Relaxed structures: P-6m2 WC(10-10) on I4/mmm Gd2BiO2(001)

9 cells of WC(10-10) on 5 of Gd2BiO2(001), with [1-210] along [2-10]; the film is strained by +2.1% and −0.4% in the plane and −0.5% along its normal. The learned potential PET-MAD placed the film on the substrate, for up to three pairs of terminations. DFT then relaxed up to 6 Å on each side of the interface, with the rest of the substrate held and the rest of the film rigid, and the same atoms of each slab alone.

The interface (10 Bi, 45 C, 20 Gd, 20 O and 45 W atoms), relaxed in r2SCAN+rVV10:
140
Lattice="3.8821 7.7642 0 -7.7642 3.8821 0 0 0 38.4" pbc="T T F"
Bi -3.891 3.882 7.112
Bi -0.009 3.882 7.112
Bi -3.891 7.764 7.112
Bi -0.009 7.764 7.112
Bi 3.873 7.764 7.112
Gd -1.952 1.942 9.575
Gd -5.835 5.824 9.575
Gd -1.952 5.824 9.575
Gd 1.93 5.824 9.575
Gd -1.952 9.706 9.575
O -0.009 1.942 10.68
O -5.832 3.883 10.679
O -1.95 3.883 10.679
O 1.932 3.883 10.679
O -3.891 5.825 10.68
O -0.009 5.825 10.68
O -1.95 7.765 10.679
O 1.932 7.765 10.679
O -3.891 9.707 10.68
O -0.009 9.707 10.68
Gd -3.893 3.885 11.758
Gd -0.011 3.885 11.758
Gd -3.893 7.767 11.758
Gd -0.011 7.767 11.758
Gd 3.871 7.767 11.758
Bi -1.941 1.941 13.959
Bi -5.823 5.823 13.959
Bi -1.941 5.823 13.959
Bi 1.941 5.823 13.959
Bi -1.941 9.705 13.959
Gd 0.004 0.025 16.221
Gd -3.882 3.884 16.223
Gd -0.004 3.86 16.221
Gd -3.86 7.763 16.22
Gd -0.023 7.769 16.22
O -0.008 5.806 17.342
O -5.806 7.758 17.34
O 1.923 7.774 17.34
O -3.874 9.725 17.341
O -0.001 1.943 17.37
O -5.82 3.9 17.357
O -1.944 3.868 17.357
O -3.868 5.823 17.357
O -1.941 7.766 17.364
O -0.015 9.709 17.356
Gd 1.941 5.825 18.422
Gd -1.966 1.921 18.479
Gd -5.799 5.846 18.479
Gd -1.923 5.801 18.475
Gd -1.959 9.732 18.475
C -0.683 0.663 20.765
C -3.252 1.941 20.779
C -5.834 3.242 20.776
C 0.668 3.219 20.767
C -1.945 4.523 20.776
C -4.529 5.823 20.781
C -0.667 7.093 20.764
C -3.23 8.436 20.762
C 1.933 5.823 20.865
W -1.291 2.604 21.504
W -3.89 3.882 21.465
W -6.489 5.161 21.503
W -0.008 5.175 21.481
W -2.61 6.48 21.507
W -5.184 7.763 21.48
W 1.286 7.766 21.48
W -1.288 9.048 21.507
W -3.889 10.354 21.481
C -0.008 1.941 23.176
C -2.598 3.238 23.173
C -5.181 4.527 23.173
C 1.286 4.525 23.177
C -1.301 5.824 23.171
C -3.89 7.122 23.175
C 2.581 7.122 23.176
C -0.007 8.407 23.175
C -2.597 9.705 23.171
W -1.95 1.294 24.002
W -4.536 2.589 24
W -7.124 3.881 24.002
W -0.655 3.883 24.002
W -3.244 5.175 24
W -5.83 6.471 24.002
W 0.639 6.469 24
W -1.949 7.764 24.004
W -4.537 9.06 24
C -0.654 0.647 25.68
C -3.242 1.941 25.68
C -5.83 3.235 25.68
C 0.64 3.235 25.68
C -1.948 4.529 25.68
C -4.536 5.823 25.68
C 1.934 5.823 25.68
C -0.654 7.117 25.68
C -3.242 8.411 25.68
W -1.303 2.588 26.514
W -3.891 3.882 26.514
W -6.479 5.176 26.514
W -0.009 5.176 26.514
W -2.597 6.47 26.514
W -5.185 7.764 26.514
W 1.285 7.764 26.514
W -1.303 9.058 26.514
W -3.891 10.352 26.514
C -0.011 1.942 28.178
C -2.599 3.236 28.178
C -5.187 4.53 28.178
C 1.283 4.53 28.178
C -1.305 5.824 28.178
C -3.893 7.118 28.178
C 2.577 7.118 28.178
C -0.011 8.412 28.178
C -2.599 9.706 28.178
W -1.95 1.295 29.029
W -4.538 2.589 29.029
W -7.126 3.883 29.029
W -0.656 3.883 29.029
W -3.244 5.177 29.029
W -5.832 6.471 29.029
W 0.638 6.471 29.029
W -1.95 7.765 29.029
W -4.538 9.059 29.029
C -0.656 0.648 30.732
C -3.245 1.942 30.732
C -5.833 3.236 30.732
C 0.638 3.236 30.732
C -1.95 4.53 30.732
C -4.538 5.824 30.732
C 1.932 5.824 30.732
C -0.656 7.118 30.732
C -3.245 8.412 30.732
W -1.303 2.588 31.444
W -3.891 3.882 31.444
W -6.479 5.176 31.444
W -0.009 5.176 31.444
W -2.597 6.47 31.444
W -5.185 7.764 31.444
W 1.285 7.764 31.444
W -1.303 9.058 31.444
W -3.891 10.352 31.444

The strained slab of P-6m2 WC(10-10) alone (45 C and 45 W atoms), relaxed in r2SCAN+rVV10:
90
Lattice="3.8821 7.7642 0 -7.7642 3.8821 0 0 0 24" pbc="T T F"
C -0.655 0.651 6.727
C -3.243 1.946 6.727
C -5.832 3.24 6.727
C 0.639 3.239 6.727
C -1.949 4.534 6.727
C -4.538 5.828 6.727
C 1.933 5.827 6.727
C -0.655 7.122 6.727
C -3.243 8.416 6.726
W -1.303 2.593 7.319
W -3.891 3.887 7.319
W -6.479 5.181 7.318
W -0.008 5.181 7.318
W -2.597 6.475 7.319
W -5.185 7.769 7.319
W 1.285 7.769 7.318
W -1.303 9.063 7.319
W -3.891 10.357 7.319
C -0.008 1.946 9.024
C -2.596 3.24 9.024
C -5.184 4.534 9.024
C 1.286 4.534 9.024
C -1.302 5.828 9.024
C -3.89 7.122 9.024
C 2.58 7.122 9.024
C -0.008 8.416 9.024
C -2.596 9.71 9.024
W -1.95 1.299 9.842
W -4.538 2.593 9.842
W -7.126 3.887 9.842
W -0.656 3.887 9.842
W -3.244 5.181 9.842
W -5.832 6.475 9.842
W 0.639 6.475 9.842
W -1.95 7.769 9.842
W -4.538 9.063 9.842
C -0.655 0.652 11.516
C -3.243 1.946 11.516
C -5.831 3.24 11.516
C 0.639 3.24 11.516
C -1.949 4.534 11.516
C -4.537 5.828 11.516
C 1.933 5.828 11.516
C -0.655 7.122 11.516
C -3.243 8.416 11.516
W -1.304 2.593 12.35
W -3.892 3.887 12.35
W -6.48 5.181 12.35
W -0.01 5.181 12.35
W -2.598 6.475 12.35
W -5.186 7.769 12.35
W 1.284 7.769 12.35
W -1.304 9.063 12.35
W -3.892 10.357 12.35
C -0.012 1.946 14.014
C -2.6 3.24 14.014
C -5.188 4.534 14.014
C 1.282 4.534 14.014
C -1.306 5.828 14.014
C -3.894 7.122 14.014
C 2.576 7.122 14.014
C -0.012 8.416 14.014
C -2.6 9.71 14.014
W -1.951 1.3 14.866
W -4.539 2.594 14.866
W -7.127 3.888 14.866
W -0.657 3.888 14.866
W -3.245 5.182 14.866
W -5.833 6.476 14.866
W 0.637 6.476 14.866
W -1.951 7.77 14.866
W -4.539 9.064 14.866
C -0.657 0.652 16.569
C -3.245 1.946 16.569
C -5.833 3.24 16.569
C 0.637 3.24 16.569
C -1.951 4.534 16.569
C -4.539 5.828 16.569
C 1.931 5.828 16.569
C -0.657 7.122 16.569
C -3.245 8.416 16.569
W -1.304 2.592 17.28
W -3.892 3.886 17.28
W -6.48 5.181 17.28
W -0.009 5.181 17.28
W -2.598 6.475 17.28
W -5.186 7.769 17.28
W 1.285 7.769 17.28
W -1.304 9.063 17.28
W -3.892 10.357 17.28
